Relaxed structures: AgInBr2

Biaxial strain was applied to AgInBr2 in the (0001) plane. Positive strain is tensile. Indices refer to the conventional cell of the ordered crystal (P-3m1). The atoms and the rest of the lattice relaxed, so that the only stress is the imposed one.

AgInBr2 (P-3m1), unstable to distortion according to a learned potential, relaxed in PBE (GPAW):
{"group": "P-3m1", "cell": {"a": 4.322, "c": 7.498}, "sites": [["Ag", "1b", 0, 0, 0.5], ["Br", "2d", "1/3", "2/3", 0.7073], ["In", "1a", 0, 0, 0]]}

AgInBr2 (P-3m1), unstable to distortion according to a learned potential, relaxed in optB88-vdW (SIESTA):
{"group": "P-3m1", "cell": {"a": 4.238, "c": 7.507}, "sites": [["Ag", "1b", 0, 0, 0.5], ["Br", "2d", "1/3", "2/3", 0.7073], ["In", "1a", 0, 0, 0]]}

AgInBr2 (P-3m1), +1.5% biaxial strain in the (0001) plane, relaxed in PBE (GPAW):
{"group": "P-3m1", "cell": {"a": 4.386, "c": 7.375}, "sites": [["Ag", "1b", 0, 0, 0.5], ["Br", "2d", "1/3", "2/3", 0.7065], ["In", "1a", 0, 0, 0]]}

AgInBr2 (P-3m1), +1.5% biaxial strain in the (0001) plane, relaxed in optB88-vdW (SIESTA):
{"group": "P-3m1", "cell": {"a": 4.301, "c": 7.366}, "sites": [["Ag", "1b", 0, 0, 0.5], ["Br", "2d", "1/3", "2/3", 0.7061], ["In", "1a", 0, 0, 0]]}

AgInBr2 (P-3m1), +3% biaxial strain in the (0001) plane, relaxed in PBE (GPAW):
{"group": "P-3m1", "cell": {"a": 4.451, "c": 7.252}, "sites": [["Ag", "1b", 0, 0, 0.5], ["Br", "2d", "1/3", "2/3", 0.7057], ["In", "1a", 0, 0, 0]]}

AgInBr2 (P-3m1), +3% biaxial strain in the (0001) plane, relaxed in optB88-vdW (SIESTA):
{"group": "P-3m1", "cell": {"a": 4.365, "c": 7.229}, "sites": [["Ag", "1b", 0, 0, 0.5], ["Br", "2d", "1/3", "2/3", 0.7051], ["In", "1a", 0, 0, 0]]}

AgInBr2 (P-3m1), +4.5% biaxial strain in the (0001) plane, relaxed in PBE (GPAW):
{"group": "P-3m1", "cell": {"a": 4.516, "c": 7.127}, "sites": [["Ag", "1b", 0, 0, 0.5], ["Br", "2d", "1/3", "2/3", 0.705], ["In", "1a", 0, 0, 0]]}

AgInBr2 (P-3m1), +4.5% biaxial strain in the (0001) plane, relaxed in optB88-vdW (SIESTA):
{"group": "P-3m1", "cell": {"a": 4.428, "c": 7.091}, "sites": [["Ag", "1b", 0, 0, 0.5], ["Br", "2d", "1/3", "2/3", 0.7042], ["In", "1a", 0, 0, 0]]}

AgInBr2 (P-3m1), +4.5% biaxial strain in the (0001) plane, other dimensions held, relaxed in PBE (GPAW):
{"group": "P-3m1", "cell": {"a": 4.516, "c": 7.498}, "sites": [["Ag", "1b", 0, 0, 0.5], ["Br", "2d", "1/3", "2/3", 0.7051], ["In", "1a", 0, 0, 0]]}

AgInBr2 (P-3m1), +4.5% biaxial strain in the (0001) plane, other dimensions held, relaxed in optB88-vdW (SIESTA):
{"group": "P-3m1", "cell": {"a": 4.428, "c": 7.508}, "sites": [["Ag", "1b", 0, 0, 0.5], ["Br", "2d", "1/3", "2/3", 0.7044], ["In", "1a", 0, 0, 0]]}
